Relaxed crystal structures

Zr2TiSi2 (P4/mbm), relaxed in r2SCAN:
{"group": "P4/mbm", "cell": {"a": 6.87, "c": 3.765}, "sites": [["Zr", "4g", 0.1738, 0.6738, 0], ["Ti", "2b", 0, 0, 0.5], ["Si", "4h", 0.3744, 0.8744, 0.5]]}

ZrTiC (F-43m), relaxed in r2SCAN:
{"group": "F-43m", "cell": {"a": 9.068}, "sites": [["Zr", "16e", 0.8788, 0.8788, 0.8788], ["Ti", "16e", 0.3639, 0.3639, 0.3639], ["C", "16e", 0.1298, 0.1298, 0.1298]]}
